Relaxed structures: P31c Si3N4(10-10) on P21/c La2Si2O7(011)

2 cells of Si3N4(10-10) on 1 of La2Si2O7(011), with [0001] along [100]; the film is strained by +1.9% and −3.4% in the plane and +0.4% along its normal. The learned potential PET-MAD placed the film on the substrate, for up to three pairs of terminations. DFT then relaxed up to 6 Å on each side of the interface, with the rest of the substrate held and the rest of the film rigid, and the same atoms of each slab alone.

The interface (24 La, 96 N, 84 O and 96 Si atoms), relaxed in r2SCAN+rVV10:
300
Lattice="5.4243 0 0 -0.0936 15.7818 0 0 0 56" pbc="T T F"
La 4.159 8.813 7.295
La 4.361 2.788 7.501
O 2.598 10.458 7.512
O 1.254 2.454 7.728
O -0.059 10.707 7.872
O 0.51 7.665 7.954
O 4.003 0.796 8.114
La 3.93 12.674 8.504
Si 1.398 10.665 8.605
O 2.923 4.249 8.699
O 0.158 4.462 8.771
O 3.037 7.548 8.819
Si 1.486 3.535 8.904
Si 1.482 7.847 9.245
O 5.3 14.545 9.179
O 1.75 12.05 9.337
Si 4.056 15.571 9.361
O 2.789 14.564 9.495
O 1.398 9.43 9.675
La 4.201 5.778 10.146
O 1.453 2.929 10.446
O 0.997 6.945 10.479
O 4.534 12.316 10.591
O 4.272 0.711 10.709
La 1.281 13.653 11.085
O 3.96 10.018 11.666
Si 1.524 3.777 11.833
O 2.748 4.847 11.832
O 3.736 7.356 11.918
Si 4.138 11.605 11.979
O 0.158 4.639 12.113
Si 4.211 0.273 12.26
O 2.79 12.223 12.644
O -0.082 15.005 12.61
Si 3.972 8.756 12.655
O 2.753 15.262 12.686
La 1.401 6.818 12.81
O -0.044 11.924 12.975
O 1.871 2.879 13.124
O 4.497 1.539 13.216
O 5.337 8.669 13.551
O 2.748 8.839 13.758
La 4.075 3.812 13.95
La 1.358 0.878 14.109
La 4.066 13.662 14.383
La 1.349 10.728 14.542
O 2.677 5.701 14.733
O 0.087 5.87 14.941
O 0.927 13.001 15.276
O 3.553 11.661 15.367
O 0.044 2.616 15.517
La 4.023 7.722 15.681
O 2.634 2.317 15.847
Si 1.452 5.784 15.836
O 2.578 15.059 15.805
O -0.011 15.317 15.882
Si 1.214 14.267 16.23
O 5.299 9.881 16.338
Si 1.278 2.92 16.529
O 1.738 7.153 16.636
Si 3.943 10.743 16.632
O 2.71 9.691 16.742
O 1.448 4.509 16.838
La 4.108 0.986 17.322
O 1.217 13.835 17.793
O 0.888 2.108 17.864
O 4.537 7.585 17.907
O 4.113 11.64 17.978
La 1.317 8.707 18.45
O 3.976 5.184 18.934
O 2.715 0.002 19.03
O 3.686 2.54 19.135
Si 1.388 14.732 19.139
Si 4.147 6.773 19.242
O 0.031 15.594 19.433
Si 4.117 11.208 19.541
Si 3.973 3.909 19.935
O 2.79 7.377 19.924
O 5.342 10.158 19.89
O 2.753 10.415 19.966
La 1.401 1.971 20.09
O 5.38 7.077 20.255
O 1.778 13.814 20.404
O 4.404 12.474 20.495
O 5.337 3.823 20.831
O 2.748 3.993 21.038
La 3.982 14.747 21.23
La 1.264 11.813 21.389
La 4.066 8.816 21.663
La 1.349 5.881 21.822
O 2.677 0.854 22.013
O 0.087 1.024 22.221
O 3.553 6.814 22.647
O 0.927 8.154 22.556
O -0.049 13.551 22.797
O -0.032 10.495 22.949
La 4.023 2.875 22.961
Si 1.452 0.913 23.111
O 2.578 10.213 23.085
O 2.532 13.222 23.086
Si 1.154 9.475 23.494
O 5.326 5.048 23.601
Si 1.192 13.803 23.838
O 1.74 2.283 23.893
O 2.748 4.817 23.886
Si 3.962 5.904 23.904
O 1.376 15.406 24.116
La 4.001 11.851 24.422
O 0.803 9.449 25.096
O 4.066 6.774 25.249
O 0.879 12.938 25.167
O 4.549 2.861 25.267
La 1.356 4.006 25.608
O 3.689 13.599 25.9
O 4.737 0.482 26.267
O 2.578 10.903 26.331
Si 4.126 1.999 26.517
Si 1.46 9.75 26.583
Si 4.058 6.2 26.81
Si 4.227 14.774 26.84
O 2.581 2.083 26.898
O 5.319 5.164 26.946
O 2.645 5.42 26.998
O 1.936 8.449 27.285
La 1.843 12.839 27.413
O 0.304 10.494 27.687
O 0.105 14.365 27.708
O 5.091 2.472 27.841
O 2.932 15.032 27.752
O 4.405 7.339 27.858
La 1.362 0.579 28.183
La 1.155 6.728 28.409
Si 5.226 10.337 29.272
Si 4.924 2.655 29.456
N 3.574 10.742 29.784
N 3.325 2.837 29.954
N 2.688 13.495 29.976
N 2.785 5.644 30.108
N 4.953 0.986 30.203
N 0.714 3.498 30.24
N 5.045 8.8 30.152
N 0.891 11.256 30.21
Si 2.505 11.927 30.425
Si 2.345 4.124 30.462
N 2.181 0.302 30.592
N 2.238 8.182 30.612
Si 3.494 9.279 30.753
Si 3.412 1.393 30.907
Si 2.338 14.43 31.322
Si 0.662 0.469 31.406
Si 2.45 6.608 31.427
Si 0.725 8.399 31.383
Si 0.684 11.253 31.942
Si 0.617 3.358 32.006
N 0.781 6.784 32.038
N 0.706 14.649 32.019
N 2.113 4.101 32.242
N 2.193 12.012 32.194
N 3.488 9.646 32.489
N 4.814 12.152 32.538
N 0.667 1.738 32.566
N 3.44 1.764 32.578
N 4.77 4.28 32.576
N 0.707 9.653 32.563
N 3.501 14.743 32.633
N 3.571 6.843 32.726
Si 5.039 5.951 33.004
Si 4.966 13.819 32.977
Si 3.389 3.416 33.112
Si 3.433 11.271 33.077
Si 3.438 0.396 33.613
Si 3.436 8.333 33.601
Si 0.695 9.351 34.238
Si 0.708 1.449 34.252
N 2.09 0.513 34.655
N 4.796 0.483 34.657
N 5.338 5.722 34.714
N 2.087 8.439 34.652
N 4.788 8.382 34.655
N 5.257 13.618 34.697
N 3.515 3.519 34.82
N 3.48 11.394 34.801
N 0.823 2.943 35.13
N 0.776 10.834 35.13
Si 5.034 4.139 35.4
Si 4.987 12.03 35.4
Si 5.015 7.079 35.752
Si 4.968 14.97 35.752
Si 2.325 3.137 35.976
Si 2.278 11.027 35.976
Si 2.346 0.194 36.331
Si 2.299 8.084 36.331
N 3.513 6.888 36.596
N 3.466 14.779 36.596
N 0.804 7.434 36.914
N 0.757 15.325 36.914
N 2.649 1.769 36.988
N 2.602 9.66 36.988
N 2.083 4.429 37.111
N 4.791 4.5 37.081
N 2.037 12.32 37.111
N 4.745 12.39 37.081
Si 3.406 5.424 37.52
Si 3.359 13.315 37.52
Si 0.703 4.371 38.132
Si 0.656 12.262 38.132
Si 0.68 7.357 38.638
Si 0.634 15.248 38.638
Si 2.319 1.977 38.671
Si 2.272 9.868 38.671
N 0.823 2.822 38.917
N 0.776 10.713 38.917
N 2.104 0.331 39.206
N 0.688 5.722 39.234
N 3.402 5.72 39.232
N 2.058 8.221 39.206
N 0.642 13.613 39.234
N 3.355 13.611 39.232
N 4.816 0.333 39.261
N 4.769 8.224 39.261
N 3.533 2.821 39.548
N 3.486 10.712 39.548
Si 5.032 1.978 39.792
Si 3.394 7.355 39.826
Si 4.985 9.869 39.792
Si 3.348 15.246 39.826
Si 3.414 4.369 40.334
Si 3.368 12.26 40.334
Si 0.695 5.424 40.945
Si 0.648 13.314 40.945
N 4.798 4.425 41.353
N 2.081 4.502 41.387
N 4.751 12.315 41.353
N 2.034 12.393 41.387
N 5.362 1.766 41.474
N 5.315 9.657 41.474
N 3.516 7.435 41.55
N 3.469 15.326 41.55
N 0.8 6.889 41.866
N 0.753 14.78 41.866
Si 5.057 0.194 42.136
Si 5.011 8.084 42.136
Si 5.039 3.133 42.488
Si 4.992 11.024 42.488
Si 2.301 7.082 42.712
Si 2.255 14.973 42.712
Si 2.323 4.139 43.068
Si 2.276 12.03 43.068
N 3.536 2.943 43.333
N 3.489 10.834 43.333
N 0.827 3.488 43.651
N 2.625 5.714 43.724
N 0.78 11.379 43.651
N 2.579 13.605 43.724
N 2.098 0.492 43.796
N 4.817 0.528 43.807
N 2.051 8.382 43.796
N 4.77 8.419 43.807
Si 3.433 1.451 44.216
Si 3.386 9.342 44.216
Si 0.745 0.414 44.845
Si 0.698 8.305 44.845
Si 0.747 3.396 45.361
Si 0.7 11.287 45.361
Si 2.327 5.939 45.455
Si 2.28 13.83 45.455
N 0.861 6.854 45.767
N 0.814 14.745 45.767
N 3.416 1.731 45.904
N 0.756 1.763 45.908
N 2.143 4.255 45.883
N 3.369 9.622 45.904
N 0.709 9.654 45.908
N 2.096 12.146 45.883
N 4.928 4.123 46.239
N 4.881 12.014 46.239
Si 3.455 3.36 46.411
N 3.507 6.738 46.405
Si 3.408 11.251 46.411
N 3.46 14.629 46.405
Si 3.416 0.424 47.064
Si 5.166 6.606 47.124
Si 3.369 8.315 47.064
Si 5.119 14.497 47.124
Si 0.666 1.374 47.59
Si 0.619 9.265 47.59
N 4.896 0.299 47.865
N 4.849 8.19 47.865
Si 5.209 4.178 48.04
Si 5.162 12.069 48.04
N 2.236 0.907 48.219
N 3.596 3.454 48.218
N 2.189 8.798 48.219
N 3.549 11.345 48.218
N 0.229 5.675 48.396
N 0.182 13.565 48.396
N 0.751 2.854 48.551
N 0.705 10.745 48.551
Si 2.376 2.513 48.732
Si 2.329 10.404 48.732

The strained slab of P31c Si3N4(10-10) alone (96 N and 72 Si atoms), relaxed in r2SCAN+rVV10:
168
Lattice="5.4243 0 0 -0.0936 15.7818 0 0 0 33.6" pbc="T T F"
Si 5.073 2.546 7.292
Si 5.026 10.436 7.292
N 3.455 2.882 7.472
N 3.408 10.773 7.472
N 2.919 5.698 7.611
N 2.872 13.589 7.611
N 4.938 0.941 7.81
N 0.869 3.482 7.797
N 4.891 8.832 7.81
N 0.822 11.373 7.797
Si 2.476 4.201 7.984
Si 2.429 12.092 7.984
N 2.173 0.327 8.153
N 2.126 8.218 8.153
Si 3.368 1.401 8.437
Si 3.321 9.292 8.436
Si 2.439 6.631 8.886
Si 2.392 14.522 8.887
Si 0.693 0.449 8.96
Si 0.646 8.34 8.96
Si 0.722 3.376 9.607
N 0.785 6.758 9.606
Si 0.675 11.266 9.607
N 0.739 14.649 9.606
N 2.206 4.134 9.777
N 2.159 12.025 9.777
N 0.696 1.748 10.132
N 3.465 1.781 10.122
N 4.84 4.274 10.142
N 0.65 9.639 10.132
N 3.417 9.672 10.122
N 4.793 12.164 10.142
N 3.568 6.881 10.235
N 3.522 14.772 10.235
Si 5.027 5.959 10.554
Si 4.98 13.85 10.554
Si 3.448 3.416 10.671
Si 3.402 11.307 10.671
Si 3.455 0.427 11.184
Si 3.408 8.318 11.184
Si 0.718 1.462 11.819
Si 0.672 9.353 11.819
N 2.105 0.541 12.229
N 4.807 0.506 12.238
N 2.058 8.432 12.229
N 4.76 8.397 12.238
N 5.311 5.739 12.277
N 5.264 13.63 12.277
N 3.518 3.527 12.385
N 3.472 11.418 12.386
N 0.82 2.957 12.703
N 0.773 10.848 12.703
Si 5.031 4.153 12.973
Si 4.984 12.044 12.973
Si 5.012 7.092 13.325
Si 4.965 14.983 13.325
Si 2.322 3.15 13.549
Si 2.275 11.041 13.549
Si 2.343 0.207 13.904
Si 2.296 8.098 13.904
N 3.51 6.902 14.169
N 3.463 14.793 14.169
N 0.801 7.447 14.487
N 0.754 15.338 14.487
N 2.646 1.783 14.561
N 2.599 9.673 14.561
N 2.08 4.443 14.684
N 4.788 4.513 14.655
N 2.034 12.334 14.684
N 4.742 12.404 14.655
Si 3.403 5.438 15.093
Si 3.356 13.329 15.093
Si 0.7 4.385 15.705
Si 0.653 12.276 15.705
Si 2.316 1.991 16.244
Si 0.677 7.37 16.212
Si 2.269 9.881 16.244
Si 0.631 15.261 16.212
N 0.82 2.836 16.491
N 0.773 10.727 16.491
N 2.101 0.344 16.779
N 4.813 0.347 16.834
N 0.685 5.736 16.808
N 3.399 5.734 16.805
N 2.054 8.235 16.779
N 4.766 8.238 16.834
N 0.639 13.627 16.808
N 3.352 13.624 16.805
N 3.53 2.835 17.121
N 3.483 10.726 17.121
Si 5.029 1.992 17.366
Si 3.392 7.369 17.399
Si 4.982 9.883 17.366
Si 3.345 15.26 17.399
Si 3.411 4.383 17.907
Si 3.365 12.274 17.907
Si 0.692 5.437 18.518
Si 0.645 13.328 18.518
N 4.795 4.438 18.926
N 4.748 12.329 18.926
N 5.359 1.78 19.047
N 2.078 4.516 18.96
N 5.312 9.671 19.047
N 2.031 12.407 18.96
N 3.513 7.449 19.123
N 3.466 15.34 19.123
N 0.797 6.902 19.439
N 0.75 14.793 19.439
Si 5.054 0.207 19.709
Si 5.008 8.098 19.709
Si 5.036 3.147 20.061
Si 4.989 11.038 20.061
Si 2.299 7.096 20.285
Si 2.252 14.987 20.285
Si 2.32 4.153 20.641
Si 2.273 12.044 20.641
N 3.533 2.956 20.906
N 3.486 10.847 20.906
N 0.824 3.502 21.224
N 0.777 11.393 21.224
N 2.622 5.728 21.297
N 2.576 13.619 21.297
N 2.095 0.505 21.369
N 4.814 0.542 21.38
N 2.048 8.396 21.369
N 4.767 8.433 21.38
Si 3.43 1.465 21.789
Si 3.383 9.355 21.789
Si 0.742 0.428 22.418
Si 0.695 8.319 22.418
Si 0.744 3.409 22.934
Si 0.697 11.3 22.934
Si 2.324 5.953 23.028
Si 2.277 13.844 23.028
N 0.858 6.868 23.34
N 0.811 14.758 23.34
N 3.413 1.745 23.477
N 0.753 1.777 23.481
N 2.14 4.268 23.456
N 3.366 9.635 23.477
N 0.706 9.668 23.481
N 2.093 12.159 23.456
N 4.925 4.136 23.812
N 4.878 12.027 23.812
Si 3.452 3.374 23.985
N 3.504 6.751 23.978
Si 3.405 11.265 23.985
N 3.457 14.642 23.978
Si 3.413 0.438 24.637
Si 3.366 8.329 24.637
Si 5.163 6.62 24.697
Si 5.116 14.511 24.697
Si 0.663 1.387 25.163
Si 0.616 9.278 25.163
N 4.893 0.313 25.438
N 4.846 8.204 25.438
Si 5.206 4.192 25.613
Si 5.159 12.083 25.613
N 2.233 0.921 25.792
N 3.593 3.468 25.791
N 2.186 8.812 25.792
N 3.546 11.359 25.791
N 0.226 5.688 25.97
N 0.179 13.579 25.97
N 0.748 2.867 26.124
N 0.702 10.758 26.124
Si 2.373 2.527 26.305
Si 2.326 10.418 26.305

The interface (24 La, 96 N, 84 O and 96 Si atoms), relaxed in r2SCAN+rVV10:
300
Lattice="5.4243 0 0 -0.0936 15.7818 0 0 0 57.6" pbc="T T F"
La 4.159 8.813 7.07
La 4.361 2.788 7.275
O 2.598 10.458 7.287
O 1.254 2.454 7.503
O -0.059 10.707 7.646
O 0.51 7.665 7.729
O 4.003 0.796 7.888
La 3.93 12.674 8.279
Si 1.398 10.665 8.38
O 2.923 4.249 8.474
O 0.158 4.462 8.545
O 3.037 7.548 8.594
Si 1.486 3.535 8.678
Si 1.482 7.847 9.02
O 5.3 14.545 8.954
O 1.75 12.05 9.111
Si 4.056 15.571 9.136
O 2.789 14.564 9.269
O 1.398 9.43 9.449
La 4.201 5.778 9.921
O 1.453 2.929 10.221
O 0.997 6.945 10.253
O 4.534 12.316 10.366
O 4.272 0.711 10.484
La 1.281 13.653 10.86
O 3.96 10.018 11.44
Si 1.524 3.777 11.608
O 2.748 4.847 11.606
O 3.736 7.356 11.693
Si 4.138 11.605 11.753
O 0.158 4.639 11.887
Si 4.211 0.273 12.034
Si 3.972 8.756 12.43
O 2.79 12.223 12.419
O -0.082 15.005 12.384
O 2.753 15.262 12.461
La 1.401 6.818 12.585
O -0.044 11.924 12.749
O 1.871 2.879 12.899
O 4.497 1.539 12.99
O 5.337 8.669 13.325
O 2.748 8.839 13.533
La 4.075 3.812 13.724
La 1.358 0.878 13.883
La 4.066 13.662 14.157
La 1.349 10.728 14.316
O 2.677 5.701 14.508
O 0.087 5.87 14.715
O 3.553 11.661 15.142
O 0.927 13.001 15.05
O 0.044 2.616 15.291
La 4.023 7.722 15.456
O 2.634 2.317 15.622
Si 1.452 5.784 15.611
O 2.578 15.059 15.58
O -0.011 15.317 15.656
Si 1.214 14.267 16.005
O 5.299 9.881 16.113
Si 1.278 2.92 16.303
O 1.738 7.153 16.41
Si 3.943 10.743 16.406
O 2.71 9.691 16.516
O 1.448 4.509 16.612
La 4.108 0.986 17.096
O 0.888 2.108 17.639
O 1.217 13.835 17.568
O 4.537 7.585 17.682
O 4.113 11.64 17.753
La 1.317 8.707 18.224
O 3.976 5.184 18.708
O 2.715 0.002 18.804
O 3.686 2.54 18.91
Si 1.388 14.732 18.914
Si 4.147 6.773 19.017
O 0.031 15.594 19.208
Si 4.117 11.208 19.316
Si 3.973 3.909 19.71
O 2.79 7.377 19.699
O 5.342 10.158 19.664
O 2.753 10.415 19.741
La 1.401 1.971 19.865
O 5.38 7.077 20.029
O 1.778 13.814 20.179
O 4.404 12.474 20.27
O 5.337 3.823 20.605
O 2.748 3.993 20.813
La 3.982 14.747 21.004
La 1.264 11.813 21.163
La 4.066 8.816 21.437
La 1.349 5.881 21.596
O 2.677 0.854 21.788
O 0.087 1.024 21.995
O 0.927 8.154 22.33
O 3.553 6.814 22.422
O -0.049 13.551 22.571
La 4.023 2.875 22.736
Si 1.447 0.97 22.874
O 2.578 10.213 22.86
O -0.001 10.467 22.945
O 2.507 13.246 23.007
Si 1.223 9.409 23.287
O 5.279 5.065 23.454
O 1.71 2.383 23.583
Si 1.15 13.908 23.62
Si 3.912 5.938 23.73
O 2.728 4.827 23.775
O 1.365 15.502 23.897
La 4.069 11.854 24.41
O 1.199 8.917 24.83
O 4.562 2.173 24.906
O 0.685 13.265 25.022
O 3.994 6.856 25.076
La 1.144 3.917 25.393
O 2.497 10.995 25.906
Si 1.282 9.921 26.115
O -0.013 10.905 26.226
Si 4.083 1.899 26.4
O 2.308 5.591 26.632
Si 3.808 6.177 26.588
O 5.048 5.153 26.725
O 3.658 0.302 26.836
O 2.685 2.611 26.776
O 3.604 13.426 27.03
La 1.307 12.667 27.134
O 5.302 2.265 27.387
O 1.439 9.097 27.467
Si 4.185 14.777 27.633
O 0.366 14.862 27.651
O 4.004 7.22 27.822
La 0.956 7.002 27.879
La 1.583 1.09 28.12
O 3.689 15.003 29.241
N 2.063 12.986 29.926
N 2.404 5.323 29.952
N 1.323 2.637 30.271
N 1.596 7.959 30.273
Si 2.635 14.54 30.412
N 1.433 15.68 30.477
N 0.323 10.658 30.639
Si 2.575 6.755 30.726
Si 1.701 4.119 30.767
Si 1.198 12.08 30.921
Si 1.346 9.27 31.238
Si 1.435 1.298 31.28
Si 4.451 10.277 31.889
N 2.906 9.468 32.138
N 3.312 14.442 32.185
Si 4.178 2.33 32.341
N 3.355 6.685 32.281
N 0.13 1.421 32.42
N 2.823 1.427 32.406
N 0.123 9.077 32.448
N 1.687 4.406 32.498
N 1.583 12.258 32.571
N 4.387 3.933 32.779
N 4.349 11.75 32.809
Si 3.149 5.14 33.047
Si 3.105 12.939 33.004
Si 3.144 8.11 33.311
Si 3.066 15.736 33.325
Si 0.499 4.035 33.669
Si 0.388 11.908 33.724
Si 0.455 1.021 34.059
Si 0.409 8.919 34.085
N 1.693 7.805 34.282
N 1.586 15.63 34.264
N 4.359 0.359 34.577
N 4.31 8.291 34.597
N 0.731 2.64 34.674
N 2.943 5.423 34.73
N 0.7 10.519 34.69
N 2.894 13.322 34.708
N 0.235 5.323 34.797
N 0.166 13.185 34.845
Si 1.561 6.343 35.191
Si 1.488 14.188 35.199
Si 4.257 5.262 35.807
Si 4.179 13.149 35.811
Si 4.236 0.348 36.317
Si 0.403 2.86 36.35
Si 4.189 8.239 36.317
Si 0.357 10.751 36.35
N 4.331 3.705 36.596
N 4.284 11.596 36.596
N 0.189 1.213 36.885
N 2.901 1.216 36.939
N 1.486 6.603 36.911
N 4.197 6.605 36.913
N 0.142 9.104 36.885
N 2.854 9.107 36.939
N 1.44 14.494 36.911
N 4.15 14.496 36.913
N 1.617 3.704 37.227
N 1.57 11.595 37.227
Si 1.526 0.347 37.504
Si 3.116 2.861 37.471
Si 1.479 8.238 37.504
Si 3.069 10.752 37.471
Si 1.499 5.252 38.013
Si 1.452 13.143 38.013
Si 4.203 6.306 38.623
Si 4.156 14.197 38.623
N 2.882 5.307 39.032
N 2.835 13.198 39.032
N 0.165 5.385 39.065
N 0.118 13.276 39.065
N 1.647 0.427 39.229
N 3.447 2.649 39.153
N 1.601 8.318 39.229
N 3.4 10.54 39.153
N 4.308 7.772 39.545
N 4.262 15.662 39.545
Si 3.142 1.076 39.815
Si 3.095 8.967 39.815
Si 3.123 4.016 40.167
Si 3.076 11.907 40.167
Si 0.433 0.074 40.391
Si 0.386 7.965 40.391
Si 0.407 5.022 40.746
Si 0.36 12.913 40.746
N 1.62 3.825 41.011
N 1.574 11.716 41.011
N 4.336 4.371 41.329
N 4.289 12.262 41.329
N 0.71 6.597 41.403
N 0.663 14.488 41.403
N 0.191 1.366 41.526
N 2.899 1.437 41.496
N 0.144 9.257 41.526
N 2.852 9.328 41.496
Si 1.514 2.362 41.935
Si 1.467 10.253 41.935
Si 4.235 1.309 42.547
Si 4.188 9.2 42.547
Si 4.213 4.294 43.053
Si 0.38 6.805 43.086
Si 4.166 12.185 43.053
Si 0.333 14.696 43.086
N 4.308 7.651 43.332
N 4.261 15.542 43.332
N 1.51 2.657 43.647
N 4.22 2.66 43.649
N 0.165 5.159 43.621
N 1.463 10.548 43.647
N 4.174 10.551 43.649
N 0.118 13.05 43.621
N 2.877 5.162 43.675
N 2.83 13.052 43.675
N 1.594 7.649 43.963
N 1.547 15.54 43.963
Si 1.502 4.292 44.241
Si 3.093 6.806 44.207
Si 1.456 12.183 44.241
Si 3.046 14.697 44.207
Si 1.522 1.307 44.749
Si 1.475 9.198 44.749
Si 4.281 2.385 45.367
Si 4.234 10.276 45.367
N 2.939 1.382 45.724
N 2.892 9.273 45.724
N 0.229 1.454 45.832
N 0.182 9.345 45.832
N 3.425 6.577 45.869
N 3.379 14.468 45.869
N 1.617 4.326 45.975
N 1.57 12.216 45.975
N 4.421 3.85 46.271
N 4.374 11.741 46.271
Si 3.141 4.964 46.471
Si 3.094 12.855 46.471
Si 3.156 0.081 46.826
Si 3.109 7.972 46.826
Si 0.443 4.095 47.272
Si 0.396 11.986 47.272
Si 0.444 1.093 47.517
Si 0.397 8.984 47.517
N 1.652 7.813 47.757
N 1.605 15.703 47.757
N 4.354 0.415 47.982
N 4.308 8.306 47.982
N 2.886 5.132 48.116
N 2.839 13.023 48.116
N 0.577 2.655 48.312
N 0.53 10.546 48.312
N 0.234 5.488 48.435
N 0.187 13.379 48.435
Si 1.772 6.315 48.66
Si 1.725 14.206 48.66
Si 4.105 5.263 49.345
Si 4.058 13.154 49.345
Si 4.036 0.193 49.645
Si 3.989 8.083 49.645
Si 5.129 2.678 49.85
Si 5.082 10.569 49.85
N 3.086 6.694 49.94
N 3.039 14.585 49.94
N 4.308 3.978 50.346
N 4.261 11.869 50.346
N 4.936 1.177 50.552
N 4.889 9.068 50.552

The strained slab of P31c Si3N4(10-10) alone (96 N and 72 Si atoms), relaxed in r2SCAN+rVV10:
168
Lattice="5.4243 0 0 -0.0936 15.7818 0 0 0 33.6" pbc="T T F"
N 2.192 5.108 6.522
N 2.145 12.998 6.522
N 1.662 0.023 6.71
N 1.615 7.914 6.71
N 0.42 2.71 7.139
N 0.373 10.6 7.139
Si 2.391 6.599 7.229
Si 2.344 14.49 7.229
Si 1.309 4.107 7.428
Si 1.262 11.998 7.428
Si 1.43 1.289 7.734
Si 1.384 9.18 7.734
Si 4.528 2.336 8.406
Si 4.481 10.227 8.406
N 2.991 1.511 8.637
N 2.944 9.402 8.637
N 3.269 6.573 8.757
N 3.223 14.464 8.757
N 0.207 1.143 8.957
N 0.16 9.034 8.957
N 1.648 4.323 9.088
N 1.601 12.214 9.088
N 4.415 3.845 9.3
N 4.368 11.736 9.3
Si 3.158 5.01 9.559
Si 3.111 12.901 9.559
Si 3.199 0.121 9.803
Si 3.152 8.012 9.803
Si 0.445 3.992 10.245
Si 0.398 11.883 10.245
Si 0.468 0.983 10.602
Si 0.421 8.874 10.602
N 1.705 7.765 10.801
N 1.658 15.656 10.801
N 4.366 0.347 11.101
N 4.32 8.238 11.101
N 0.738 2.597 11.203
N 2.952 5.374 11.242
N 0.692 10.488 11.203
N 2.905 13.265 11.242
N 0.234 5.293 11.347
N 0.187 13.184 11.347
Si 1.575 6.298 11.709
Si 1.528 14.188 11.709
Si 4.25 5.232 12.333
Si 4.204 13.122 12.333
Si 4.242 0.319 12.835
Si 4.195 8.21 12.835
Si 0.409 2.83 12.868
Si 0.363 10.721 12.868
N 4.338 3.675 13.114
N 4.291 11.566 13.114
N 0.195 1.183 13.403
N 1.493 6.573 13.429
N 4.203 6.575 13.431
N 0.148 9.074 13.403
N 1.446 14.464 13.429
N 4.156 14.466 13.431
N 2.907 1.186 13.457
N 2.86 9.077 13.457
N 1.623 3.674 13.745
N 1.577 11.565 13.745
Si 1.532 0.317 14.023
Si 3.122 2.831 13.989
Si 1.485 8.208 14.023
Si 3.075 10.722 13.989
Si 1.505 5.222 14.531
Si 1.458 13.113 14.531
Si 4.209 6.277 15.142
Si 4.162 14.167 15.142
N 2.888 5.278 15.55
N 0.171 5.355 15.584
N 0.125 13.246 15.584
N 2.841 13.168 15.55
N 1.654 0.398 15.747
N 3.453 2.619 15.671
N 1.607 8.289 15.747
N 3.406 10.51 15.671
N 4.315 7.742 16.063
N 4.268 15.633 16.063
Si 3.148 1.047 16.333
Si 3.101 8.937 16.333
Si 3.129 3.986 16.685
Si 3.083 11.877 16.685
Si 0.439 0.044 16.909
Si 0.392 7.935 16.909
Si 0.413 4.992 17.265
Si 0.366 12.883 17.265
N 1.627 3.796 17.53
N 1.58 11.687 17.53
N 4.342 4.341 17.848
N 4.295 12.232 17.848
N 0.716 6.567 17.921
N 0.669 14.458 17.921
N 0.197 1.337 18.044
N 2.905 1.407 18.015
N 0.151 9.227 18.044
N 2.858 9.298 18.015
Si 1.52 2.332 18.453
Si 1.473 10.223 18.453
Si 4.241 1.279 19.066
Si 4.194 9.17 19.066
Si 4.219 4.264 19.572
Si 0.386 6.775 19.605
Si 4.172 12.155 19.572
Si 0.339 14.666 19.605
N 4.314 7.621 19.851
N 4.267 15.512 19.851
N 0.172 5.129 20.139
N 0.125 13.02 20.139
N 1.516 2.627 20.166
N 4.227 2.63 20.168
N 2.884 5.132 20.194
N 1.469 10.518 20.166
N 4.18 10.521 20.168
N 2.837 13.023 20.194
N 1.6 7.62 20.482
N 1.553 15.511 20.482
Si 3.099 6.776 20.726
Si 3.052 14.667 20.726
Si 1.509 4.263 20.759
Si 1.462 12.153 20.759
Si 1.528 1.277 21.268
Si 1.482 9.168 21.268
Si 4.287 2.355 21.886
Si 4.241 10.246 21.886
N 2.945 1.352 22.242
N 2.898 9.243 22.242
N 0.235 1.424 22.35
N 3.432 6.547 22.388
N 0.188 9.315 22.35
N 3.385 14.438 22.388
N 1.623 4.296 22.493
N 1.576 12.187 22.493
N 4.427 3.821 22.79
N 4.38 11.712 22.79
Si 3.147 4.934 22.99
Si 3.1 12.825 22.99
Si 3.162 0.051 23.344
Si 3.115 7.942 23.344
Si 0.449 4.065 23.79
Si 0.402 11.956 23.79
Si 0.45 1.063 24.035
Si 0.403 8.954 24.035
N 1.658 7.783 24.276
N 1.611 15.674 24.276
N 4.361 0.385 24.5
N 4.314 8.276 24.5
N 2.892 5.102 24.635
N 2.845 12.993 24.635
N 0.583 2.625 24.83
N 0.536 10.516 24.83
N 0.24 5.458 24.953
N 0.193 13.349 24.953
Si 1.778 6.285 25.178
Si 1.731 14.176 25.178
Si 4.111 5.233 25.863
Si 4.065 13.124 25.863
Si 4.042 0.163 26.163
Si 3.995 8.054 26.163
Si 5.135 2.648 26.368
Si 5.088 10.539 26.368
N 3.092 6.664 26.459
N 3.045 14.555 26.459
N 4.314 3.948 26.865
N 4.267 11.839 26.865
N 4.942 1.147 27.07
N 4.895 9.038 27.07
